Relaxed structures: HBiSe2O6

One point defect at a time was put into HBiSe2O6: O vacancy (site 3 of 4); Bi-on-Se antisite (site 2 of 2). The perfect cell has 60 atoms. Its lattice was held, and the atoms relaxed.

A neutral O vacancy (site 3 of 4) in HBiSe2O6 (Cmc21), 60-atom cell, relaxed in rVV10:
59
Lattice="0 -6.7864 0 8.6673 -3.3932 0 0 0 17.4872" pbc="T T T"
Bi 8.575 -9.979 0.112
O 2.883 -5.616 0.131
O 8.265 -5.421 0.182
O 5.725 -2.255 0.264
O 1.047 -4.021 1.239
O 1.465 -7.274 1.623
O 4.137 -7.298 1.722
O 4.483 -4.003 1.724
O 7.092 -7.157 1.799
Se 2.818 -6.191 1.838
Se 8.569 -6.244 1.779
O 7.191 -3.656 1.986
Se 5.708 -2.793 2.018
O 2.914 -6.135 4.795
H 8.58 -5.183 4.829
O 0.069 -2.758 4.782
O 5.78 -2.728 4.849
H 5.783 -8.536 4.917
H 3.161 -5.188 4.864
Se 2.916 -6.829 6.522
Se 0.048 -3.432 6.508
Se 5.815 -3.416 6.579
O 4.265 -5.943 7.123
O 7.366 -5.937 7.112
O 7.149 -9.299 7.183
O 1.608 -5.918 7.175
O 1.355 -2.525 7.171
O 4.491 -2.515 7.213
Bi 5.828 -6.825 8.751
Bi 2.905 -3.44 8.789
Bi 0.056 -0.031 8.796
O 0.07 -4.609 9.004
O 5.813 -4.613 8.966
O 2.895 -1.229 8.986
O 7.382 -6.264 10.442
O 1.59 -6.294 10.502
O 4.272 -6.296 10.45
O 1.399 -2.913 10.532
O 4.455 -2.924 10.501
O 7.135 -2.881 10.47
Se 2.935 -7.374 10.679
Se 0.036 -3.963 10.697
Se 5.813 -3.985 10.673
O 2.748 -7.673 13.576
H 7.602 -7.68 13.591
O 8.123 -6.847 13.577
O 6.217 -4.46 13.627
H 6.825 -5.237 13.672
H 2.865 -1.853 13.718
Se 2.779 -6.849 15.22
Se 6.094 -3.564 15.232
Se 8.628 -6.557 15.391
O 1.475 -3.956 15.51
O 1.305 -0.682 15.847
O 3.965 -7.863 15.98
O 7.507 -7.718 16.042
O 4.755 -4.508 16.032
Bi 3.187 -3.432 17.278
Bi 5.659 -6.827 17.47

A neutral Bi-on-Se antisite (site 2 of 2) in HBiSe2O6 (Cmc21), 60-atom cell, spin-polarized, relaxed in rVV10:
60
Lattice="0 -6.7864 0 8.6673 -3.3932 0 0 0 17.4872" pbc="T T T"
O 5.778 -8.951 0.222
Bi 5.778 -6.669 0.22
O 2.896 -5.808 0.272
O 8.66 -5.808 0.272
O 4.459 -4.032 1.64
O 7.098 -4.032 1.64
O 1.187 -4.243 1.799
O 1.702 -0.85 1.799
O 4.358 -7.299 1.904
O 7.198 -7.299 1.904
Se 5.778 -2.936 1.874
Se 2.867 -6.404 2.004
Se 0.022 -3.011 2.004
H 5.778 -8.489 4.819
O 2.816 -6.142 4.829
H 2.659 -5.173 4.849
O 0.073 -2.749 4.829
O 5.778 -2.683 4.788
H 0.231 -1.78 4.849
Se 5.778 -3.344 6.517
Se 2.88 -6.761 6.574
Se 0.009 -3.368 6.574
O 7.107 -9.225 7.142
O 4.222 -5.836 7.137
O 7.334 -5.836 7.137
O 4.449 -2.438 7.142
O 1.57 -5.831 7.199
O 1.32 -2.438 7.199
Bi 5.778 -6.702 8.748
Bi 8.639 -10.136 8.769
Bi 2.917 -3.349 8.769
O 5.778 -4.496 8.946
O 2.904 -7.918 8.973
O 8.653 -7.918 8.973
O 4.202 -6.152 10.446
O 7.354 -6.152 10.446
O 1.517 -6.232 10.493
O 1.372 -2.838 10.493
O 4.439 -2.797 10.483
O 7.118 -2.797 10.483
Se 2.893 -7.269 10.663
Se 8.663 -7.269 10.663
Se 5.778 -3.872 10.676
O 5.778 -3.78 13.171
H 5.778 -4.754 13.287
O 2.884 -7.471 13.547
O 0.005 -4.078 13.547
H 0.374 -4.988 13.557
H 2.515 -1.595 13.557
Se 2.922 -6.87 15.306
Se 8.634 -6.87 15.306
Bi 5.778 -2.997 15.26
O 4.392 -7.616 15.814
O 7.165 -7.616 15.814
O 1.155 -4.553 15.941
O 4.224 -4.256 15.9
O 7.332 -4.256 15.9
O 1.734 -1.16 15.941
Bi 2.829 -3.599 17.466
Bi 0.06 -0.205 17.466
